Relaxed structures: PdSn3 with Ni on 4 of 8 Pd sites and Pb on 10 of 24 Sn sites

The cell and atoms relaxed within their starting symmetry. The learned potential PET-MAD chose the sites of any additives.

The crystal (Ni4Pb10Pd4Sn14), relaxed in r2SCAN:
{"group": "P-1", "cell": {"a": 9.148, "b": 9.229, "c": 9.528, "alpha": 103.56, "beta": 104.39, "gamma": 90.58}, "sites": [["Ni", "2i", 0.0365, 0.0341, 0.1476], ["Ni", "2i", 0.4564, 0.4638, 0.8552], ["Pb", "2i", 0.024, 0.3274, 0.3435], ["Pb", "2i", 0.1522, 0.8392, 0.3466], ["Pb", "2i", 0.3412, 0.666, 0.6679], ["Pb", "2i", 0.3439, 0.5047, 0.3265], ["Pb", "2i", 0.4739, 0.17, 0.6568], ["Pd", "2i", 0.0349, 0.54, 0.1565], ["Pd", "2i", 0.4585, 0.9646, 0.8429], ["Sn", "2i", 0.0876, 0.2438, 0.0021], ["Sn", "2i", 0.1598, 0.9974, 0.688], ["Sn", "2i", 0.1786, 0.3526, 0.6896], ["Sn", "2i", 0.2415, 0.9083, 0.9989], ["Sn", "2i", 0.259, 0.5919, 0.0058], ["Sn", "2i", 0.3209, 0.1398, 0.3098], ["Sn", "2i", 0.4117, 0.2573, 0.0019]]}
